Relaxed structures from a DFT study of Gd in place of Zr at the 180° domain wall on (010) in polar orthorhombic (Pca21) ZrO2

They can include metastable forms and reference structures, such as a clean host or a free molecule. Learned potentials proposed many of the starting structures, and made any amorphous part.

The defect with the wall at one place (GdO176Zr87, charge -1), relaxed in r2SCAN+rVV10:
264
Lattice="5.0826 5.2714 0 -5.0826 5.2714 0 0.0003 -0.0006 55.8337" pbc="T T T"
O -1.333 1.563 0.087
O -3.875 6.339 0.087
O 1.208 6.34 0.087
O -1.333 6.834 0.087
Zr -0.018 2.655 1.255
Zr -2.559 5.247 1.255
Zr 2.523 5.247 1.255
Zr -0.018 7.926 1.255
O 1.216 1.635 2.558
O -1.29 3.666 2.551
O -3.831 4.236 2.551
O 1.251 4.236 2.551
O -1.326 6.267 2.558
O 3.757 6.267 2.558
O 1.216 6.907 2.558
O -1.29 8.937 2.551
Zr 2.499 2.645 3.81
Zr -0.042 5.257 3.81
Zr 5.041 5.257 3.81
Zr 2.499 7.917 3.81
O -1.276 1.565 5.016
O -3.818 6.337 5.016
O 1.265 6.337 5.016
O -1.276 6.837 5.016
O 1.362 3.74 5.165
O -1.179 4.162 5.165
O 3.904 4.162 5.165
O 1.362 9.011 5.165
Zr 0.059 2.525 6.292
Zr -2.482 5.377 6.292
Zr 2.601 5.377 6.292
Zr 0.059 7.796 6.292
O 1.793 1.883 7.335
O -0.749 6.019 7.335
O 4.334 6.019 7.335
O 1.793 7.154 7.335
O -0.79 3.396 7.919
O -3.332 4.506 7.919
O 1.751 4.506 7.919
O -0.79 8.667 7.92
Zr -2.535 2.777 8.973
Zr 2.548 2.777 8.973
Zr 0.006 5.126 8.973
Zr 0.006 10.397 8.973
O -1.246 1.437 9.989
O -3.787 6.465 9.989
O 1.296 6.465 9.989
O -1.245 6.708 9.989
O 1.297 3.836 10.338
O -1.244 4.066 10.338
O 3.838 4.066 10.338
O 1.297 9.108 10.338
Zr 0.019 2.48 11.348
Zr -2.522 5.423 11.348
Zr 2.561 5.423 11.348
Zr 0.019 7.751 11.348
O 1.837 1.924 12.355
O -0.704 5.979 12.355
O 4.378 5.979 12.355
O 1.837 7.195 12.355
O -0.705 3.345 13.034
O -3.246 4.558 13.034
O 1.837 4.558 13.034
O -0.704 8.616 13.034
Zr -2.52 2.787 14.045
Zr 2.563 2.787 14.045
Zr 0.022 5.116 14.045
Zr 0.022 10.388 14.045
O -1.239 1.431 15.051
O -3.78 6.472 15.051
O 1.302 6.471 15.051
O -1.239 6.703 15.051
O 1.298 3.83 15.4
O -1.243 4.073 15.4
O 3.839 4.072 15.4
O 1.298 9.102 15.4
Zr 0.012 2.49 16.42
Zr -2.529 5.413 16.42
Zr 2.553 5.413 16.42
Zr 0.012 7.761 16.42
O 1.759 1.872 17.47
O -0.783 6.031 17.47
O 4.3 6.031 17.47
O 1.759 7.143 17.47
O -0.742 3.385 18.054
O -3.284 4.518 18.054
O 1.799 4.518 18.054
O -0.742 8.656 18.054
Zr -2.473 2.741 19.102
Zr 2.61 2.741 19.102
Zr 0.069 5.162 19.101
Zr 0.069 10.434 19.101
O -1.165 1.529 20.225
O -3.706 6.375 20.224
O 1.376 6.375 20.224
O -1.165 6.8 20.225
O 1.273 3.702 20.372
O -1.268 4.202 20.371
O 3.814 4.202 20.371
O 1.273 8.973 20.372
Zr -0.029 2.623 21.585
Zr -2.57 5.282 21.584
Zr 2.512 5.282 21.585
Zr -0.03 7.895 21.585
O 1.268 1.604 22.84
O -1.32 3.632 22.827
O -3.862 4.274 22.827
O 1.221 4.274 22.827
O -1.273 6.302 22.839
O 3.81 6.302 22.839
O 1.268 6.876 22.84
O -1.321 8.903 22.827
Zr 0.003 0.026 24.14
Zr 0.003 5.297 24.14
Zr -2.539 7.882 24.14
Zr 2.544 7.882 24.14
O 1.23 3.708 25.302
O -1.311 4.2 25.302
O 3.771 4.2 25.301
O 1.23 8.98 25.302
O -1.351 1.523 25.445
O -3.892 6.385 25.445
O 1.19 6.384 25.445
O -1.351 6.795 25.444
Zr -0.078 2.746 26.617
Zr -2.619 5.163 26.617
Zr 2.464 5.162 26.617
Zr -0.077 8.017 26.617
O -1.814 3.385 27.621
O -4.356 4.525 27.62
O 0.729 4.523 27.622
O -1.814 8.656 27.62
O 0.811 1.864 28.201
O -1.729 6.046 28.2
O 3.354 6.045 28.201
O 0.813 7.135 28.2
Zr 0.007 0.146 29.297
Zr 0.006 5.419 29.296
Zr -2.535 7.762 29.296
Zr 2.549 7.76 29.297
O 1.248 3.834 30.274
O -1.293 4.076 30.271
O 3.788 4.076 30.269
O 1.249 9.103 30.267
O -1.268 1.426 30.63
O -3.808 6.483 30.624
O 1.274 6.479 30.625
O -1.268 6.699 30.626
Zr -0.003 2.795 31.667
Zr -2.547 5.115 31.667
Zr 2.539 5.113 31.67
Zr -0.002 8.067 31.668
O -1.84 3.331 32.624
O -4.391 4.586 32.612
O 0.706 4.573 32.637
O -1.838 8.6 32.626
O 0.732 1.929 33.331
O -1.802 5.979 33.33
O 3.277 5.969 33.339
O 0.742 7.191 33.322
Zr 0.038 0.156 34.374
Zr 0.03 5.442 34.369
Zr -2.514 7.747 34.369
Zr 2.584 7.74 34.364
O 1.301 9.133 35.236
O 1.293 3.873 35.321
O -1.248 4.041 35.308
O 3.831 4.034 35.321
O -1.236 1.396 35.728
O -3.771 6.512 35.691
O 1.3 6.524 35.714
O -1.242 6.683 35.707
Zr 0.028 2.813 36.726
Zr -2.501 5.1 36.712
Zr 2.552 5.108 36.722
Zr 0.038 8.09 36.709
O -4.309 4.567 37.532
O -1.812 3.336 37.711
O 0.667 4.642 37.653
O -1.781 8.66 37.743
O 0.78 2.041 38.387
O -1.858 5.972 38.441
O 3.074 6.011 38.423
O 0.635 7.281 38.479
Gd 0.003 0.122 39.404
Zr 0.013 5.442 39.423
Zr 2.538 7.749 39.448
Zr -2.519 7.746 39.456
O 1.252 3.894 40.403
O -1.266 4.047 40.424
O 3.753 3.96 40.519
O 1.31 9.074 40.523
O 1.251 6.481 40.821
O -1.254 6.641 40.826
O -1.325 1.444 40.871
O -3.763 6.586 40.906
Zr 0.007 2.799 41.782
Zr -2.538 5.108 41.795
Zr 2.533 5.107 41.797
Zr -0.01 8.047 41.81
O -1.824 3.356 42.842
O -4.391 4.579 42.822
O 0.704 4.57 42.814
O -1.837 8.61 42.866
O -1.857 5.968 43.536
O 3.211 5.961 43.544
O 0.689 7.207 43.54
O 0.657 1.954 43.558
Zr -0.026 0.162 44.494
Zr -0.021 5.429 44.498
Zr -2.572 7.74 44.507
Zr 2.53 7.745 44.496
O 1.251 3.86 45.524
O -1.286 4.05 45.527
O 3.795 4.051 45.533
O 1.255 9.125 45.518
O -1.313 1.42 45.908
O -3.855 6.482 45.913
O 1.229 6.485 45.905
O -1.31 6.686 45.904
Zr -0.021 2.792 46.86
Zr -2.563 5.109 46.86
Zr 2.52 5.112 46.86
Zr -0.019 8.064 46.856
O -1.846 3.343 47.897
O -4.386 4.555 47.898
O 0.696 4.556 47.898
O -1.847 8.614 47.897
O 0.667 1.933 48.591
O -1.874 5.967 48.59
O 3.211 5.967 48.591
O 0.669 7.204 48.589
Zr -0.043 0.153 49.559
Zr -0.044 5.426 49.558
Zr -2.585 7.747 49.558
Zr 2.497 7.747 49.559
O 1.233 3.839 50.598
O -1.309 4.061 50.598
O 3.774 4.061 50.598
O 1.233 9.11 50.598
O -1.331 1.438 50.951
O -3.873 6.462 50.951
O 1.21 6.463 50.95
O -1.331 6.709 50.95
Zr -0.031 2.777 51.932
Zr -2.572 5.123 51.932
Zr 2.511 5.123 51.932
Zr -0.031 8.049 51.932
O -1.764 3.405 53.022
O -4.306 4.496 53.022
O 0.777 4.496 53.022
O -1.764 8.677 53.023
O 0.701 1.884 53.601
O -1.84 6.017 53.601
O 3.242 6.017 53.601
O 0.701 7.155 53.601
Zr -0.105 5.378 54.611
Zr 4.978 5.378 54.611
Zr -2.646 7.794 54.612
Zr 2.437 7.795 54.612
O 1.161 3.744 55.778
O -1.38 4.156 55.778
O 3.702 4.156 55.778
O 1.161 9.016 55.778

The defect with the wall at one place (GdO176Zr87, charge -1), relaxed in r2SCAN+rVV10:
264
Lattice="5.0826 5.2714 0 -5.0826 5.2714 0 0.0003 -0.0006 55.8337" pbc="T T T"
O -1.31 1.567 0.052
O -3.852 6.338 0.052
O 1.231 6.338 0.053
O -1.31 6.839 0.053
Zr -0.008 2.647 1.266
Zr -2.55 5.259 1.266
Zr 2.533 5.259 1.266
Zr -0.008 7.918 1.266
O 1.282 1.638 2.508
O -1.307 3.665 2.52
O -3.849 4.24 2.521
O 1.234 4.24 2.52
O -1.259 6.267 2.508
O 3.824 6.267 2.508
O 1.282 6.909 2.508
O -1.307 8.937 2.52
Zr 2.5 2.66 3.821
Zr -0.042 5.245 3.821
Zr 5.041 5.245 3.821
Zr 2.499 7.932 3.821
O -1.27 1.563 4.982
O -3.811 6.343 4.982
O 1.271 6.343 4.983
O -1.27 6.834 4.983
O 1.311 3.747 5.125
O -1.23 4.158 5.126
O 3.852 4.158 5.126
O 1.311 9.019 5.126
Zr 0.037 2.526 6.298
Zr -2.505 5.38 6.298
Zr 2.578 5.38 6.298
Zr 0.037 7.797 6.298
O 1.773 1.887 7.301
O -0.77 6.02 7.303
O 4.315 6.018 7.301
O 1.773 7.158 7.302
O -0.854 3.408 7.881
O -3.395 4.498 7.882
O 1.688 4.497 7.881
O -0.853 8.679 7.882
Zr -2.591 2.783 8.978
Zr 2.493 2.781 8.977
Zr -0.048 5.124 8.978
Zr -0.048 10.397 8.978
O -1.291 1.44 9.948
O -3.83 6.467 9.95
O 1.251 6.467 9.952
O -1.29 6.709 9.955
O 1.225 3.844 10.307
O -1.317 4.064 10.306
O 3.765 4.061 10.305
O 1.225 9.117 10.31
Zr -0.04 2.476 11.349
Zr 2.504 5.429 11.348
Zr -0.04 7.749 11.348
Zr -2.582 5.43 11.351
O 1.795 1.943 12.307
O -0.749 5.971 12.318
O 4.348 5.958 12.293
O 1.796 7.213 12.305
O -0.786 3.352 13.002
O -3.321 4.574 13.021
O 1.758 4.564 13.011
O -0.775 8.614 13.011
Zr -2.628 2.804 14.045
Zr 2.47 2.797 14.05
Zr -0.074 5.101 14.05
Zr -0.082 10.388 14.055
O -1.345 1.411 14.917
O -3.875 6.509 15.002
O 1.204 6.503 14.989
O -1.337 6.671 15.002
O 1.198 3.861 15.388
O -1.344 4.019 15.395
O 3.726 4.031 15.372
O 1.192 9.148 15.409
Zr -0.082 2.454 16.39
Zr -2.596 5.436 16.403
Zr 2.457 5.444 16.393
Zr -0.072 7.731 16.406
O 4.265 5.977 17.212
O -0.71 5.901 17.333
O 1.737 1.884 17.424
O 1.769 7.209 17.392
O -3.117 4.533 18.105
O 1.815 4.572 18.123
O -0.823 8.502 18.069
O -0.679 3.263 18.16
Zr -2.582 2.795 19.129
Zr 2.475 2.798 19.137
Zr -0.057 5.102 19.104
Gd -0.047 10.422 19.084
O 1.221 6.497 20.105
O -1.297 6.65 20.084
O -1.355 1.47 20.204
O -3.798 6.584 20.2
O 1.21 3.904 20.507
O -1.296 4.062 20.502
O 3.719 3.958 20.587
O 1.281 9.101 20.552
Zr -0.034 2.497 21.49
Zr -2.577 5.437 21.477
Zr 2.494 5.436 21.476
Zr -0.051 7.744 21.463
O 1.793 1.933 22.547
O -0.748 5.974 22.495
O 4.347 5.966 22.503
O 1.78 7.188 22.523
O -0.733 3.337 23.221
O -3.255 4.583 23.225
O 1.813 4.576 23.217
O -0.701 8.59 23.239
Zr -2.573 2.799 24.176
Zr 2.528 2.804 24.188
Zr -0.022 5.115 24.178
Zr -0.017 10.382 24.175
O -1.298 1.419 25.199
O -3.838 6.493 25.214
O 1.243 6.494 25.209
O -1.294 6.684 25.204
O 1.267 3.858 25.585
O -1.272 4.06 25.586
O 3.812 4.062 25.593
O 1.27 9.124 25.589
Zr -0.023 2.48 26.537
Zr -2.563 5.431 26.541
Zr 2.52 5.435 26.54
Zr -0.022 7.752 26.541
O 1.804 1.93 27.578
O -0.738 5.988 27.58
O 4.343 5.989 27.579
O 1.803 7.201 27.579
O -0.711 3.34 28.27
O -3.253 4.577 28.272
O 1.831 4.577 28.271
O -0.709 8.611 28.272
Zr -2.539 2.797 29.24
Zr 2.543 2.796 29.239
Zr 0.002 5.118 29.239
Zr 0.001 10.391 29.24
O -1.274 1.434 30.28
O -3.815 6.482 30.279
O 1.268 6.482 30.279
O -1.274 6.705 30.279
O 1.29 3.834 30.631
O -1.251 4.081 30.631
O 3.832 4.082 30.632
O 1.29 9.106 30.632
Zr -0.01 2.495 31.613
Zr -2.552 5.42 31.613
Zr 2.531 5.42 31.613
Zr -0.01 7.766 31.613
O 1.722 1.867 32.704
O -0.819 6.048 32.704
O 4.264 6.048 32.705
O 1.722 7.138 32.704
O -0.742 3.389 33.282
O -3.283 4.526 33.282
O 1.799 4.525 33.282
O -0.742 8.661 33.282
Zr -2.476 2.748 34.293
Zr 2.607 2.748 34.293
Zr 0.065 5.166 34.293
Zr 0.065 10.437 34.293
O -1.2 1.527 35.46
O -3.742 6.386 35.46
O 1.341 6.386 35.46
O -1.2 6.799 35.459
O 1.293 3.709 35.602
O -1.248 4.204 35.602
O 3.835 4.204 35.602
O 1.293 8.981 35.602
Zr -0.021 2.616 36.771
Zr -2.563 5.296 36.771
Zr 2.52 5.296 36.771
Zr -0.02 7.887 36.771
O 1.252 1.605 38.067
O -1.254 3.635 38.074
O -3.795 4.275 38.073
O 1.288 4.275 38.074
O -1.289 6.306 38.066
O 3.793 6.305 38.066
O 1.251 6.876 38.067
O -1.253 8.907 38.074
Zr 0.004 0.013 39.325
Zr 0.004 5.285 39.325
Zr -2.536 7.896 39.325
Zr 2.546 7.896 39.325
O 1.239 3.704 40.531
O -1.302 4.204 40.532
O 3.78 4.204 40.532
O 1.239 8.975 40.531
O -1.399 1.53 40.679
O -3.941 6.378 40.68
O 1.142 6.378 40.68
O -1.399 6.801 40.679
Zr -0.096 2.744 41.807
Zr -2.638 5.163 41.807
Zr 2.445 5.163 41.807
Zr -0.096 8.015 41.807
O -1.829 3.386 42.849
O 3.253 3.386 42.849
O 0.712 4.521 42.85
O 0.712 9.792 42.85
O 0.754 1.873 43.434
O -1.787 6.034 43.434
O 3.296 6.034 43.434
O 0.754 7.144 43.434
Zr -0.042 0.143 44.489
Zr -0.042 5.414 44.489
Zr -2.583 7.763 44.489
Zr 2.499 7.763 44.488
O 1.21 3.831 45.504
O -1.331 4.074 45.504
O 3.751 4.074 45.504
O 1.21 9.103 45.504
O -1.333 1.432 45.853
O -3.874 6.474 45.853
O 1.209 6.474 45.853
O -1.333 6.703 45.853
Zr -0.055 2.788 46.863
Zr -2.596 5.117 46.863
Zr 2.486 5.117 46.863
Zr -0.055 8.06 46.863
O -1.873 3.345 47.87
O 3.21 3.345 47.87
O 0.669 4.561 47.87
O 0.669 9.832 47.87
O 0.669 1.924 48.549
O -1.872 5.981 48.549
O 3.21 5.981 48.549
O 0.669 7.195 48.549
Zr -0.057 0.152 49.56
Zr -0.057 5.423 49.56
Zr -2.598 7.753 49.56
Zr 2.484 7.753 49.56
O 1.203 3.837 50.566
O -1.338 4.068 50.566
O 3.745 4.068 50.566
O 1.203 9.108 50.566
O -1.334 1.438 50.915
O -3.875 6.467 50.915
O 1.208 6.467 50.914
O -1.334 6.709 50.915
Zr -0.048 2.778 51.935
Zr -2.589 5.126 51.935
Zr 2.494 5.126 51.935
Zr -0.047 8.05 51.935
O -1.794 3.396 52.985
O -4.335 4.508 52.985
O 0.747 4.508 52.985
O -1.794 8.668 52.985
O 0.706 1.883 53.569
O -1.835 6.022 53.569
O 3.248 6.022 53.569
O 0.706 7.154 53.569
Zr 2.436 2.527 54.616
Zr -0.105 5.377 54.616
Zr 4.977 5.377 54.616
Zr 2.436 7.799 54.616
O 1.128 3.739 55.739
O -1.413 4.165 55.739
O 3.67 4.165 55.739
O 1.128 9.011 55.74

The defect with the wall at one place (GdO176Zr87, charge -1), relaxed in r2SCAN+rVV10:
264
Lattice="5.0826 5.2714 0 -5.0826 5.2714 0 0.0003 -0.0006 55.8337" pbc="T T T"
O -1.289 1.565 0.062
O -3.831 6.34 0.062
O 1.252 6.34 0.062
O -1.289 6.836 0.062
Zr 0.019 2.65 1.255
Zr -2.522 5.254 1.255
Zr 2.561 5.254 1.255
Zr 0.019 7.922 1.255
O 1.286 1.637 2.524
O -1.267 3.668 2.526
O -3.809 4.238 2.526
O 1.274 4.238 2.526
O -1.255 6.269 2.524
O 3.828 6.269 2.524
O 1.286 6.908 2.524
O -1.267 8.939 2.526
Zr -2.547 2.654 3.809
Zr 2.535 2.654 3.809
Zr -0.005 5.252 3.809
Zr -0.005 10.524 3.809
O -1.235 1.566 4.99
O -3.777 6.341 4.991
O 1.306 6.341 4.991
O -1.235 6.837 4.99
O 1.37 3.746 5.134
O -1.172 4.161 5.134
O 3.911 4.161 5.134
O 1.369 9.017 5.134
Zr 0.085 2.527 6.288
Zr -2.456 5.38 6.288
Zr 2.626 5.38 6.288
Zr 0.085 7.799 6.288
O -0.724 0.751 7.31
O 1.817 1.885 7.31
O -0.724 6.022 7.31
O 1.817 7.157 7.31
O -0.788 3.406 7.889
O -3.33 4.502 7.889
O 1.753 4.502 7.889
O -0.788 8.678 7.888
Zr -2.524 2.78 8.968
Zr 2.559 2.78 8.968
Zr 0.017 5.128 8.968
Zr 0.017 10.4 8.968
O -1.228 1.443 9.963
O -3.769 6.466 9.963
O 1.314 6.466 9.963
O -1.227 6.714 9.963
O 1.299 3.839 10.31
O -1.242 4.069 10.31
O 3.84 4.069 10.31
O 1.299 9.11 10.31
Zr 0.028 2.483 11.343
Zr -2.513 5.425 11.343
Zr 2.569 5.425 11.343
Zr 0.028 7.754 11.343
O 1.843 1.927 12.331
O -0.698 5.982 12.331
O 4.384 5.982 12.331
O 1.843 7.198 12.331
O -0.712 3.353 13.005
O -3.253 4.556 13.004
O 1.829 4.556 13.004
O -0.713 8.625 13.004
Zr -2.52 2.786 14.039
Zr 2.562 2.787 14.039
Zr 0.021 5.122 14.039
Zr 0.021 10.393 14.039
O -1.232 1.44 15.031
O -3.774 6.469 15.029
O 1.309 6.468 15.031
O -1.232 6.713 15.03
O 1.288 3.828 15.37
O -1.254 4.081 15.37
O 3.829 4.081 15.37
O 1.287 9.099 15.369
Zr 0.005 2.499 16.419
Zr -2.537 5.41 16.418
Zr 2.545 5.409 16.419
Zr 0.004 7.771 16.419
O 1.728 1.863 17.464
O -0.815 6.047 17.466
O 4.266 6.049 17.469
O 1.725 7.133 17.467
O -0.779 3.392 18.018
O -3.324 4.516 18.013
O 1.759 4.517 18.019
O -0.783 8.664 18.016
Zr -2.478 2.718 19.098
Zr 2.6 2.72 19.101
Zr 0.06 5.192 19.1
Zr 0.06 10.46 19.099
O -1.22 1.507 20.268
O 1.241 3.701 20.305
O -1.301 4.214 20.299
O 3.78 4.213 20.299
O -3.759 6.405 20.255
O 1.322 6.4 20.265
O -1.219 6.781 20.264
O 1.243 8.968 20.293
Zr -0.066 2.698 21.566
Zr -2.61 5.215 21.564
Zr 2.475 5.21 21.57
Zr -0.061 7.972 21.566
O -1.721 3.43 22.589
O -4.276 4.492 22.565
O 0.827 4.473 22.608
O -1.716 8.699 22.593
O 0.992 1.785 23.04
O 0.997 7.052 23.04
O -1.55 6.119 23.051
O 3.532 6.113 23.055
Zr 0.079 0.129 24.227
Zr 0.07 5.418 24.227
Zr -2.473 7.771 24.225
Zr 2.626 7.76 24.221
O 1.315 9.084 25.132
O 1.314 3.828 25.222
O -1.228 4.084 25.205
O 3.851 4.077 25.219
O -3.748 6.482 25.52
O -1.219 6.71 25.547
O -1.213 1.421 25.564
O 1.322 6.495 25.551
Zr 0.044 2.807 26.609
Zr -2.481 5.114 26.596
Zr 2.572 5.114 26.604
Zr 0.057 8.084 26.593
O -4.267 4.558 27.421
O 0.712 4.633 27.545
O -1.769 3.349 27.601
O -1.736 8.67 27.636
O 0.835 2.023 28.243
O -1.803 5.986 28.304
O 3.133 6.031 28.281
O 0.687 7.269 28.343
Gd 0.032 0.12 29.282
Zr 0.044 5.438 29.304
Zr -2.486 7.749 29.336
Zr 2.57 7.753 29.327
O 1.28 3.888 30.281
O -1.238 4.052 30.305
O 3.781 3.964 30.401
O 1.338 9.071 30.403
O -1.296 1.446 30.746
O 1.282 6.478 30.695
O -1.224 6.644 30.701
O -3.734 6.584 30.78
Zr 0.035 2.798 31.664
Zr -2.511 5.109 31.677
Zr 2.561 5.107 31.679
Zr 0.018 8.047 31.691
O -1.797 3.355 32.72
O -4.364 4.579 32.7
O 0.732 4.57 32.692
O -1.809 8.609 32.744
O 0.688 1.953 33.435
O -1.826 5.968 33.414
O 3.242 5.961 33.422
O 0.72 7.205 33.418
Zr 0.005 0.162 34.376
Zr 0.01 5.429 34.379
Zr -2.54 7.74 34.389
Zr 2.561 7.745 34.377
O 1.28 3.861 35.398
O -1.257 4.048 35.402
O 3.824 4.049 35.408
O 1.284 9.127 35.393
O -1.281 1.417 35.787
O -3.823 6.485 35.792
O 1.26 6.488 35.784
O -1.278 6.682 35.783
Zr 0.008 2.794 36.739
Zr -2.534 5.107 36.739
Zr 2.549 5.11 36.739
Zr 0.009 8.066 36.735
O -1.833 3.333 37.763
O -4.372 4.564 37.764
O 0.709 4.565 37.764
O -1.834 8.604 37.763
O 0.69 1.939 38.475
O -1.85 5.961 38.474
O 3.234 5.961 38.475
O 0.692 7.21 38.472
Zr -0.004 0.159 39.44
Zr -0.005 5.432 39.44
Zr -2.546 7.741 39.44
Zr 2.536 7.741 39.44
O 1.267 3.856 40.45
O -1.274 4.045 40.45
O 3.809 4.045 40.45
O 1.267 9.127 40.451
O -1.29 1.412 40.837
O -3.832 6.487 40.838
O 1.251 6.488 40.837
O -1.29 6.684 40.837
Zr -0.005 2.794 41.796
Zr -2.546 5.107 41.797
Zr 2.537 5.107 41.797
Zr -0.005 8.065 41.797
O -1.845 3.334 42.814
O -4.386 4.567 42.814
O 0.696 4.567 42.814
O -1.845 8.605 42.814
O 0.683 1.938 43.524
O -1.858 5.963 43.524
O 3.224 5.963 43.524
O 0.683 7.21 43.524
Zr -0.014 0.159 44.499
Zr -0.014 5.431 44.499
Zr -2.556 7.742 44.499
Zr 2.527 7.742 44.499
O 1.255 3.854 45.503
O -1.286 4.047 45.503
O 3.796 4.047 45.503
O 1.255 9.125 45.503
O -1.297 1.415 45.886
O -3.838 6.486 45.886
O 1.244 6.486 45.886
O -1.297 6.686 45.886
Zr -0.013 2.793 46.856
Zr -2.554 5.109 46.857
Zr 2.529 5.109 46.857
Zr -0.013 8.064 46.856
O -1.843 3.339 47.873
O -4.384 4.562 47.873
O 0.698 4.562 47.873
O -1.843 8.611 47.873
O 0.684 1.932 48.568
O -1.857 5.969 48.568
O 3.225 5.969 48.568
O 0.684 7.204 48.568
Zr -0.027 0.154 49.556
Zr -0.027 5.425 49.556
Zr -2.568 7.748 49.556
Zr 2.515 7.748 49.556
O 1.242 3.84 50.573
O -1.299 4.062 50.573
O 3.783 4.062 50.573
O 1.242 9.111 50.573
O -1.306 1.435 50.927
O -3.847 6.467 50.927
O 1.235 6.467 50.927
O -1.306 6.707 50.927
Zr -0.013 2.778 51.928
Zr -2.555 5.124 51.928
Zr 2.528 5.124 51.928
Zr -0.013 8.05 51.928
O -1.758 3.397 52.993
O -4.299 4.505 52.993
O 0.783 4.505 52.993
O -1.758 8.669 52.993
O 0.729 1.885 53.579
O -1.812 6.017 53.579
O 3.271 6.017 53.579
O 0.729 7.157 53.579
Zr -0.076 0.107 54.609
Zr -0.076 5.378 54.609
Zr -2.617 7.796 54.609
Zr 2.465 7.796 54.609
O 1.172 3.743 55.749
O -1.369 4.16 55.749
O 3.713 4.16 55.749
O 1.172 9.014 55.749
